Relaxed structures from a DFT study of Si on C's site in B4C (Cm)

They can include metastable forms and reference structures, such as a clean host or a free molecule. Learned potentials proposed many of the starting structures, and made any amorphous part.

A periodic cell (B96C23Si), relaxed in HSE06:
120
Lattice="-4.8622 0 8.8409 -8.7521 -5.594 -0.0004 8.7521 -5.594 0.0004" pbc="T T T"
B -4.355 -8.403 0.008
B -0.002 -5.596 0.004
B -4.355 -2.79 0.007
B 0.913 -9.745 0.452
B -3.487 -6.964 0.537
B 0.871 -7.03 0.526
B 5.262 -6.951 0.533
B -3.485 -4.227 0.536
B 0.869 -4.162 0.527
B 5.264 -4.24 0.532
B 0.915 -1.448 0.451
B -0.527 -10.267 1.325
B -1.978 -9.296 1.341
B -6.325 -6.503 1.281
B -6.325 -4.691 1.278
B -1.978 -1.898 1.339
B -0.527 -0.924 1.325
B -4.921 -7.492 1.417
B -1.988 -7.498 1.353
B 3.817 -7.481 1.436
B -0.57 -6.501 1.437
B 2.379 -6.498 1.353
B -0.57 -4.688 1.435
B 2.379 -4.696 1.352
B -4.921 -3.698 1.419
B -1.988 -3.696 1.355
B 3.818 -3.708 1.438
B 1.007 -9.748 2.178
B 1.008 -1.443 2.177
B -3.427 -6.974 2.28
B 0.937 -7.022 2.277
B 5.331 -6.967 2.282
B -3.425 -4.217 2.278
B 0.937 -4.169 2.279
B 5.331 -4.224 2.28
B -8.587 -5.596 2.605
B -6.864 -5.595 2.698
B -2.55 -8.392 2.801
B 1.811 -5.595 2.797
B -2.55 -2.798 2.8
B -4.351 -8.394 2.905
B 0.017 -5.596 2.912
B -4.352 -2.799 2.905
C 1.053 -8.419 3.081
C -3.304 -5.596 3.103
C 5.411 -5.596 3.1
C 1.053 -2.772 3.082
B -0.29 -8.399 3.587
B -4.648 -5.596 3.582
B 4.071 -5.596 3.574
B -0.29 -2.79 3.588
C -1.628 -8.361 4.11
C -6.002 -5.596 4.061
C 2.741 -5.595 4.098
C -1.628 -2.829 4.109
Si -9.327 -5.596 4.271
C -5.093 -8.389 4.395
B 1.922 -8.405 4.419
B -2.442 -5.596 4.431
C -0.709 -5.594 4.409
C -5.094 -2.801 4.395
B 1.922 -2.789 4.419
B 6.213 -5.598 4.481
B -5.957 -6.954 4.942
B 2.798 -6.966 4.943
B -5.956 -4.238 4.94
B 2.8 -4.226 4.942
B -1.635 -9.692 5.017
B -1.566 -7.012 4.956
B -1.568 -4.179 4.957
B -1.635 -1.499 5.015
B -4.454 -9.285 5.775
B -4.444 -7.489 5.758
B -0.061 -6.494 5.775
B -0.061 -4.7 5.773
B -4.445 -3.705 5.759
B -4.455 -1.909 5.773
B -3.045 -10.272 5.894
B -7.382 -7.499 5.895
B 1.362 -7.486 5.856
B -8.805 -6.546 5.901
B -3.011 -6.501 5.865
B -3.012 -4.689 5.863
B -8.806 -4.646 5.9
B -7.382 -3.691 5.896
B 1.363 -3.704 5.857
B -3.045 -0.918 5.896
B -1.513 -9.751 6.741
B -5.87 -6.967 6.696
B -1.49 -7.013 6.703
B 2.875 -6.975 6.685
B -5.87 -4.224 6.695
B -1.491 -4.178 6.705
B 2.876 -4.216 6.684
B -1.512 -1.44 6.739
B -4.998 -8.384 7.204
B -0.614 -5.595 7.222
B -4.998 -2.806 7.204
B -6.778 -8.4 7.336
B -11.165 -5.596 7.335
B -9.377 -5.594 7.27
B -2.413 -5.596 7.337
B -6.778 -2.792 7.336
C -1.347 -8.371 7.547
C -5.739 -5.596 7.524
C 3.024 -5.596 7.481
C -1.345 -2.82 7.547
B -2.694 -8.362 7.99
B -7.084 -5.596 8.004
B 1.686 -5.595 7.983
B -2.693 -2.83 7.987
C -4.038 -8.368 8.473
C -8.414 -5.595 8.54
C 0.349 -5.595 8.504
C -4.037 -2.823 8.472
C -7.497 -8.394 8.827
C -11.861 -5.595 8.777
C -3.135 -5.595 8.829
B 3.923 -5.597 8.767
C -7.497 -2.795 8.827

A periodic cell (B96C23Si, charge -1, net moment 1 μB), relaxed in HSE06:
120
Lattice="-4.8622 0 8.8409 -8.7521 -5.594 -0.0004 8.7521 -5.594 0.0004" pbc="T T T"
B 0.002 -5.597 0.007
B -4.345 -2.796 0.007
B 4.403 -2.817 0.009
B 0.931 -9.738 0.435
B 0.928 -1.442 0.446
B -3.477 -6.969 0.535
B 0.881 -7.029 0.521
B 5.275 -6.958 0.537
B -3.474 -4.228 0.542
B 0.871 -4.159 0.536
B 5.269 -4.247 0.533
B -0.511 -10.255 1.313
B -1.97 -9.299 1.337
B -6.312 -6.495 1.261
B -6.313 -4.68 1.269
B -0.504 -0.915 1.317
B -4.912 -7.493 1.411
B -1.979 -7.503 1.353
B 3.824 -7.483 1.433
B -0.561 -6.504 1.436
B 2.383 -6.495 1.352
B -0.564 -4.69 1.441
B 2.374 -4.69 1.358
B -4.911 -3.695 1.419
B -1.977 -3.697 1.366
B 3.822 -3.712 1.439
B -1.96 -1.9 1.35
B 1.026 -9.734 2.156
B 1.042 -1.442 2.16
B -3.418 -6.981 2.279
B 0.942 -7.018 2.276
B -3.415 -4.217 2.284
B 5.337 -4.231 2.281
B 0.927 -4.147 2.298
B -3.415 -1.38 2.283
B -8.567 -5.565 2.586
B -6.857 -5.59 2.686
B -2.541 -8.403 2.801
B 1.81 -5.589 2.795
B -2.534 -2.8 2.824
B -4.347 -8.397 2.903
B 0.019 -5.59 2.912
B -4.345 -2.8 2.904
C 1.061 -8.416 3.075
C -3.3 -5.603 3.103
C 5.411 -5.603 3.103
C 1.018 -2.759 3.077
B -0.28 -8.439 3.588
B -4.643 -5.601 3.582
B 4.074 -5.604 3.578
B -0.321 -2.397 3.651
C -1.617 -8.39 4.109
C -5.996 -5.6 4.057
C 2.742 -5.602 4.098
C -1.649 -2.855 4.146
Si -9.322 -5.756 4.233
C -5.097 -8.391 4.389
B -2.437 -5.613 4.435
C -0.706 -5.603 4.408
B -6.827 -2.818 4.415
C -5.09 -2.804 4.396
B 1.899 -2.787 4.399
B 6.223 -5.627 4.488
B -5.963 -6.962 4.937
B 2.794 -6.973 4.945
B -5.952 -4.244 4.937
B -1.566 -4.192 4.946
B 2.797 -4.223 4.932
B -1.601 -9.741 5.004
B -1.561 -7.033 4.953
B -1.72 -1.552 5.057
B -4.449 -9.287 5.765
B -4.446 -7.496 5.753
B -0.061 -6.506 5.772
B -0.06 -4.711 5.768
B -4.442 -3.713 5.761
B -4.464 -1.913 5.784
B -3.029 -10.269 5.883
B -7.387 -7.514 5.901
B 1.357 -7.502 5.854
B -8.817 -6.569 5.937
B -3.008 -6.518 5.865
B -8.814 -4.689 5.855
B -3.007 -4.707 5.864
B -7.389 -3.714 5.883
B 1.363 -3.714 5.851
B -3.069 -0.915 5.931
B -1.504 -9.765 6.728
B -5.869 -6.975 6.692
B -1.486 -7.028 6.702
B 2.865 -6.987 6.686
B -5.871 -4.234 6.691
B -1.488 -4.194 6.701
B 2.881 -4.222 6.674
B -1.534 -1.449 6.758
B -4.993 -8.39 7.197
B -0.611 -5.607 7.22
B -5.004 -2.815 7.206
B -6.771 -8.412 7.332
B -11.165 -5.587 7.338
B -9.373 -5.603 7.269
B -2.41 -5.609 7.337
B -6.783 -2.806 7.334
C -1.327 -8.387 7.541
C -5.737 -5.604 7.524
C 3.027 -5.601 7.475
C -1.348 -2.839 7.556
B -2.68 -8.382 7.968
B -7.082 -5.6 8.002
B 1.692 -5.6 7.981
B -2.695 -2.834 7.991
C -4.023 -8.361 8.457
C -8.409 -5.595 8.543
C 0.355 -5.602 8.503
C -4.04 -2.824 8.47
C -7.491 -8.401 8.825
C -11.848 -5.576 8.768
C -3.13 -5.597 8.83
B 3.933 -5.594 8.759
C -7.489 -2.802 8.832

A periodic cell (B96C23Si, charge -2), relaxed in HSE06:
120
Lattice="-4.8622 0 8.8409 -8.7521 -5.594 -0.0004 8.7521 -5.594 0.0004" pbc="T T T"
B 4.39 -2.807 0.005
B 0.897 -9.743 0.473
B -3.495 -6.955 0.542
B 0.84 -7.031 0.528
B 5.257 -6.958 0.518
B -3.494 -4.252 0.528
B 0.837 -4.183 0.522
B 5.254 -4.236 0.526
B 0.906 -1.442 0.471
B -2.012 -7.501 1.345
B -6.336 -6.498 1.285
B -6.338 -4.685 1.285
B 2.351 -4.717 1.346
B -1.989 -1.9 1.339
B -0.539 -10.276 1.364
B -1.996 -9.292 1.353
B -4.942 -7.498 1.408
B 3.801 -7.481 1.415
B -0.603 -6.513 1.441
B 2.342 -6.517 1.361
B -0.597 -4.696 1.438
B -4.929 -3.69 1.406
B -2.002 -3.697 1.355
B 3.791 -3.717 1.425
B -0.537 -0.924 1.361
B 0.993 -9.752 2.203
B 1.004 -1.443 2.196
B 0.879 -7.064 2.312
B -3.458 -6.972 2.267
B 5.316 -6.959 2.265
B -3.438 -4.207 2.272
B 0.918 -4.184 2.277
B 5.305 -4.22 2.266
B -8.598 -5.611 2.674
B -6.87 -5.594 2.707
B -2.601 -8.366 2.776
B 1.79 -5.617 2.798
B -2.563 -2.785 2.795
B -4.384 -8.399 2.886
B -0.002 -5.609 2.909
B -4.363 -2.786 2.887
C 0.928 -8.456 3.149
C -3.313 -5.585 3.097
C 5.411 -5.59 3.072
C 1.05 -2.788 3.088
B -4.65 -5.602 3.582
B 4.099 -5.613 3.618
B -0.291 -2.727 3.6
B -0.427 -8.749 3.807
C -1.769 -8.258 4.081
C -5.996 -5.597 4.071
C 2.743 -5.601 4.089
C -1.632 -2.789 4.099
C -5.1 -8.392 4.39
B 1.898 -8.414 4.42
B -2.448 -5.561 4.428
C -0.717 -5.583 4.404
B 6.238 -5.555 4.444
Si -9.194 -5.373 4.43
C -5.101 -2.786 4.374
B 1.923 -2.807 4.423
B -1.742 -9.599 4.906
B -5.966 -6.964 4.947
B -1.6 -6.977 4.937
B 2.792 -6.968 4.935
B -5.906 -4.22 4.944
B 2.811 -4.239 4.943
B -1.558 -4.149 4.95
B -1.574 -1.421 4.982
B -4.435 -1.877 5.742
B -4.443 -9.278 5.771
B -4.452 -7.478 5.755
B -0.075 -6.501 5.764
B -0.06 -4.705 5.768
B -4.398 -3.664 5.75
B -3.034 -0.884 5.842
B -3.035 -10.27 5.874
B -7.383 -7.557 5.906
B 1.366 -7.493 5.859
B -8.799 -6.627 5.923
B -3.025 -6.47 5.863
B -2.997 -4.66 5.858
B -7.28 -3.689 5.93
B 1.381 -3.734 5.861
B -8.365 -4.914 6.215
B -10.125 -4.177 6.647
B -1.506 -7.009 6.691
B 2.889 -6.967 6.684
B -5.875 -6.948 6.697
B -5.76 -4.213 6.693
B -1.489 -4.173 6.701
B 2.892 -4.218 6.689
B -1.518 -1.43 6.744
B -4.991 -8.376 7.204
B -0.626 -5.598 7.214
B -4.946 -2.782 7.192
B -6.771 -8.404 7.341
B -11.193 -5.584 7.306
B -2.432 -5.594 7.337
B -6.725 -2.781 7.341
B -9.432 -5.638 7.365
C -1.328 -8.393 7.502
C -5.828 -5.572 7.503
C 3.027 -5.593 7.495
B -7.364 -5.462 7.549
C -1.35 -2.823 7.541
B -2.677 -8.411 7.961
B 1.682 -5.592 7.977
B -2.685 -2.82 8.008
C -4.021 -8.375 8.472
C 0.344 -5.595 8.492
C -4.027 -2.816 8.49
C -8.447 -5.627 8.596
C -7.503 -8.39 8.829
C -11.876 -5.586 8.775
B -4.97 -5.608 8.831
C -3.178 -5.603 8.825
B -9.218 -2.797 8.828
C -7.485 -2.806 8.823
B -4.842 -0.003 8.796

A periodic cell (B96C23Si), relaxed in DD-RSH-CAM:
120
Lattice="-4.8622 0 8.8409 -8.7521 -5.594 -0.0004 8.7521 -5.594 0.0004" pbc="T T T"
B -4.354 -8.403 0.007
B -0.002 -5.596 0.002
B -4.355 -2.791 0.006
B 0.913 -9.743 0.452
B -3.487 -6.962 0.537
B 0.871 -7.031 0.525
B 5.262 -6.95 0.533
B -3.485 -4.229 0.535
B 0.869 -4.16 0.527
B 5.264 -4.241 0.532
B 0.915 -1.449 0.451
B -0.528 -10.266 1.324
B -1.978 -9.297 1.341
B -6.325 -6.504 1.28
B -6.325 -4.691 1.278
B -1.978 -1.898 1.338
B -0.528 -0.925 1.325
B -4.922 -7.491 1.417
B -1.988 -7.497 1.353
B 3.816 -7.481 1.435
B -0.57 -6.502 1.437
B 2.379 -6.499 1.353
B -0.571 -4.687 1.435
B 2.379 -4.695 1.351
B -4.922 -3.698 1.419
B -1.988 -3.697 1.354
B 3.817 -3.709 1.438
B 1.008 -9.747 2.178
B 1.009 -1.444 2.178
B -3.426 -6.973 2.281
B 0.938 -7.023 2.278
B 5.331 -6.966 2.282
B -3.424 -4.219 2.279
B 0.937 -4.168 2.28
B 5.332 -4.225 2.281
B -8.587 -5.596 2.606
B -6.864 -5.595 2.699
B -2.549 -8.392 2.802
B 1.811 -5.595 2.799
B -2.55 -2.798 2.801
B -4.352 -8.394 2.908
B 0.016 -5.596 2.915
B -4.353 -2.799 2.907
C 1.054 -8.42 3.082
C -3.303 -5.596 3.103
C 5.411 -5.596 3.1
C 1.054 -2.771 3.082
B -0.29 -8.401 3.587
B -4.648 -5.596 3.583
B 4.071 -5.596 3.574
B -0.29 -2.788 3.588
C -1.628 -8.36 4.11
C -6.002 -5.596 4.061
C 2.741 -5.595 4.097
C -1.629 -2.829 4.109
Si -9.328 -5.596 4.271
C -5.093 -8.389 4.394
B 1.922 -8.405 4.418
B -2.442 -5.596 4.429
C -0.71 -5.594 4.408
C -5.094 -2.8 4.393
B 1.922 -2.789 4.418
B 6.213 -5.598 4.479
B -5.958 -6.952 4.941
B 2.797 -6.965 4.943
B -5.956 -4.24 4.94
B 2.8 -4.227 4.942
B -1.636 -9.691 5.016
B -1.566 -7.013 4.956
B -1.569 -4.178 4.957
B -1.636 -1.5 5.014
B -4.454 -9.285 5.774
B -4.444 -7.489 5.758
B -0.06 -6.495 5.774
B -0.06 -4.699 5.772
B -4.444 -3.705 5.759
B -4.455 -1.909 5.772
B -3.046 -10.272 5.894
B -7.382 -7.498 5.895
B 1.362 -7.486 5.856
B -8.804 -6.546 5.901
B -3.012 -6.502 5.865
B -3.013 -4.688 5.863
B -8.805 -4.646 5.9
B -7.382 -3.691 5.896
B 1.362 -3.705 5.857
B -3.046 -0.919 5.896
B -1.512 -9.75 6.741
B -5.869 -6.966 6.697
B -1.489 -7.014 6.704
B 2.876 -6.974 6.685
B -5.869 -4.225 6.695
B -1.49 -4.177 6.705
B 2.877 -4.217 6.684
B -1.512 -1.441 6.74
B -4.997 -8.384 7.206
B -0.613 -5.595 7.224
B -4.998 -2.806 7.205
B -6.778 -8.4 7.339
B -11.166 -5.596 7.337
B -9.378 -5.594 7.271
B -2.413 -5.596 7.339
B -6.778 -2.792 7.339
C -1.345 -8.371 7.547
C -5.738 -5.596 7.524
C 3.025 -5.596 7.481
C -1.344 -2.82 7.547
B -2.693 -8.361 7.99
B -7.084 -5.596 8.004
B 1.687 -5.595 7.983
B -2.693 -2.83 7.987
C -4.038 -8.368 8.472
C -8.415 -5.595 8.539
C 0.349 -5.595 8.504
C -4.037 -2.823 8.471
C -7.497 -8.394 8.826
C -11.861 -5.595 8.775
C -3.135 -5.594 8.828
B 3.924 -5.597 8.766
C -7.497 -2.795 8.826

A periodic cell (B96C23Si, charge -1, net moment 1 μB), relaxed in DD-RSH-CAM:
120
Lattice="-4.8622 0 8.8409 -8.7521 -5.594 -0.0004 8.7521 -5.594 0.0004" pbc="T T T"
B 0.002 -5.597 0.006
B -4.344 -2.796 0.006
B 4.403 -2.817 0.007
B 0.931 -9.736 0.435
B 0.928 -1.444 0.446
B -3.478 -6.967 0.535
B 0.88 -7.031 0.521
B 5.275 -6.957 0.536
B -3.474 -4.229 0.541
B 0.87 -4.158 0.536
B 5.269 -4.248 0.533
B -0.512 -10.254 1.313
B -1.97 -9.3 1.337
B -6.313 -6.496 1.261
B -6.313 -4.68 1.268
B -1.96 -1.9 1.35
B -0.505 -0.916 1.317
B -4.913 -7.492 1.411
B -1.979 -7.503 1.353
B 3.823 -7.482 1.433
B -0.562 -6.505 1.436
B 2.383 -6.496 1.352
B -0.565 -4.689 1.441
B 2.374 -4.69 1.358
B -4.912 -3.696 1.418
B -1.976 -3.698 1.365
B 3.821 -3.712 1.439
B 1.027 -9.733 2.157
B 1.042 -1.443 2.162
B -3.418 -6.979 2.279
B 0.943 -7.019 2.277
B -3.414 -4.219 2.284
B 5.338 -4.232 2.282
B 0.926 -4.146 2.299
B -3.414 -1.379 2.284
B -8.567 -5.565 2.587
B -6.857 -5.59 2.687
B -2.541 -8.403 2.803
B 1.81 -5.589 2.797
B -2.534 -2.8 2.825
B -4.348 -8.397 2.905
B 0.018 -5.59 2.915
B -4.346 -2.8 2.906
C 1.062 -8.416 3.075
C -3.298 -5.603 3.103
C 5.411 -5.603 3.103
C 1.019 -2.758 3.078
B -0.28 -8.44 3.588
B -4.643 -5.601 3.582
B 4.073 -5.604 3.577
B -0.32 -2.398 3.651
C -1.617 -8.389 4.109
C -5.997 -5.6 4.056
C 2.742 -5.602 4.098
C -1.648 -2.855 4.145
Si -9.322 -5.754 4.233
C -5.097 -8.391 4.388
B -2.437 -5.613 4.434
C -0.706 -5.603 4.407
B -6.827 -2.818 4.413
C -5.09 -2.804 4.395
B 1.9 -2.787 4.398
B 6.223 -5.626 4.486
B -5.964 -6.961 4.936
B 2.793 -6.972 4.945
B -5.952 -4.246 4.937
B -1.566 -4.191 4.946
B 2.797 -4.225 4.932
B -1.602 -9.74 5.004
B -1.562 -7.034 4.953
B -1.72 -1.553 5.055
B -4.449 -9.288 5.764
B -4.446 -7.496 5.752
B -0.061 -6.506 5.772
B -0.059 -4.711 5.768
B -4.441 -3.714 5.76
B -4.463 -1.913 5.783
B -3.03 -10.268 5.883
B -7.387 -7.514 5.901
B 1.356 -7.501 5.854
B -8.816 -6.57 5.937
B -3.009 -6.519 5.866
B -8.814 -4.689 5.855
B -3.007 -4.707 5.864
B -7.389 -3.714 5.884
B 1.362 -3.715 5.851
B -3.07 -0.916 5.931
B -1.503 -9.764 6.729
B -5.869 -6.974 6.693
B -1.485 -7.029 6.703
B 2.866 -6.985 6.687
B -5.87 -4.235 6.691
B -1.487 -4.192 6.701
B 2.882 -4.224 6.674
B -1.533 -1.45 6.758
B -4.992 -8.39 7.199
B -0.611 -5.607 7.221
B -5.003 -2.815 7.207
B -6.772 -8.412 7.335
B -11.166 -5.587 7.339
B -9.373 -5.603 7.27
B -2.411 -5.608 7.34
B -6.783 -2.806 7.337
C -1.325 -8.387 7.541
C -5.736 -5.604 7.524
C 3.029 -5.601 7.475
C -1.347 -2.839 7.556
B -2.679 -8.382 7.968
B -7.082 -5.6 8.001
B 1.693 -5.6 7.981
B -2.695 -2.835 7.991
C -4.023 -8.361 8.456
C -8.409 -5.595 8.542
C 0.356 -5.602 8.503
C -4.04 -2.824 8.469
C -7.491 -8.401 8.824
C -11.848 -5.576 8.767
C -3.131 -5.597 8.829
B 3.933 -5.594 8.758
C -7.489 -2.802 8.831

A periodic cell (B96C23Si, charge -2), relaxed in DD-RSH-CAM:
120
Lattice="-4.8622 0 8.8409 -8.7521 -5.594 -0.0004 8.7521 -5.594 0.0004" pbc="T T T"
B 4.391 -2.807 0.004
B 0.896 -9.742 0.473
B -3.495 -6.954 0.542
B 0.839 -7.033 0.527
B 5.256 -6.956 0.518
B -3.494 -4.254 0.528
B 0.836 -4.181 0.522
B 5.254 -4.237 0.526
B 0.905 -1.444 0.47
B -2.011 -7.501 1.344
B -6.336 -6.498 1.284
B -6.338 -4.684 1.284
B 2.351 -4.716 1.345
B -1.989 -1.9 1.339
B -0.54 -10.276 1.364
B -1.995 -9.293 1.353
B -4.942 -7.497 1.408
B 3.8 -7.48 1.415
B -0.604 -6.514 1.441
B 2.342 -6.517 1.361
B -0.598 -4.695 1.438
B -4.93 -3.691 1.406
B -2.001 -3.697 1.355
B 3.791 -3.717 1.426
B -0.538 -0.925 1.361
B 0.994 -9.751 2.203
B 1.005 -1.444 2.197
B 0.88 -7.065 2.312
B -3.457 -6.971 2.268
B 5.316 -6.958 2.266
B -3.438 -4.208 2.272
B 0.919 -4.183 2.278
B 5.305 -4.222 2.267
B -8.599 -5.611 2.675
B -6.87 -5.594 2.708
B -2.6 -8.366 2.777
B 1.791 -5.616 2.799
B -2.562 -2.785 2.797
B -4.384 -8.399 2.888
B -0.003 -5.608 2.911
B -4.364 -2.786 2.889
C 0.93 -8.456 3.147
C -3.312 -5.585 3.097
C 5.412 -5.59 3.073
C 1.051 -2.787 3.088
B -4.65 -5.602 3.583
B 4.099 -5.614 3.618
B -0.291 -2.726 3.6
B -0.425 -8.747 3.804
C -1.768 -8.258 4.08
C -5.997 -5.597 4.071
C 2.742 -5.601 4.088
C -1.632 -2.789 4.098
C -5.1 -8.392 4.389
B 1.898 -8.414 4.418
B -2.448 -5.561 4.426
C -0.717 -5.583 4.403
B 6.238 -5.554 4.443
Si -9.195 -5.373 4.43
C -5.102 -2.786 4.372
B 1.923 -2.807 4.422
B -1.744 -9.597 4.907
B -5.967 -6.963 4.946
B -1.599 -6.978 4.936
B 2.791 -6.966 4.935
B -5.907 -4.221 4.943
B 2.811 -4.241 4.943
B -1.559 -4.147 4.95
B -1.576 -1.422 4.981
B -4.398 -3.664 5.75
B -4.435 -1.877 5.74
B -4.443 -9.278 5.77
B -4.451 -7.478 5.754
B -0.075 -6.502 5.764
B -0.06 -4.705 5.768
B -3.036 -0.884 5.842
B -3.037 -10.271 5.874
B -7.383 -7.556 5.907
B 1.365 -7.492 5.858
B -8.799 -6.627 5.923
B -3.025 -6.471 5.864
B -2.998 -4.659 5.858
B -7.281 -3.688 5.93
B 1.38 -3.735 5.861
B -8.364 -4.914 6.215
B -10.125 -4.176 6.647
B -1.505 -7.011 6.691
B 2.889 -6.966 6.684
B -5.874 -6.947 6.698
B -5.76 -4.215 6.694
B -1.488 -4.171 6.701
B 2.893 -4.219 6.69
B -1.518 -1.431 6.745
B -4.991 -8.376 7.205
B -0.626 -5.598 7.216
B -4.946 -2.782 7.192
B -6.771 -8.404 7.344
B -11.194 -5.584 7.309
B -2.432 -5.594 7.339
B -6.725 -2.781 7.343
B -9.433 -5.637 7.368
C -1.327 -8.394 7.502
C -5.827 -5.572 7.503
C 3.028 -5.593 7.495
C -1.349 -2.823 7.542
B -7.362 -5.463 7.55
B -2.677 -8.411 7.961
B 1.683 -5.592 7.977
B -2.685 -2.821 8.009
C -4.021 -8.375 8.471
C 0.344 -5.595 8.492
C -4.027 -2.817 8.49
C -8.447 -5.627 8.596
C -7.503 -8.389 8.828
C -11.876 -5.586 8.774
B -4.971 -5.608 8.83
C -3.179 -5.603 8.824
B -9.218 -2.797 8.827
C -7.485 -2.806 8.822
B -4.842 -0.003 8.795
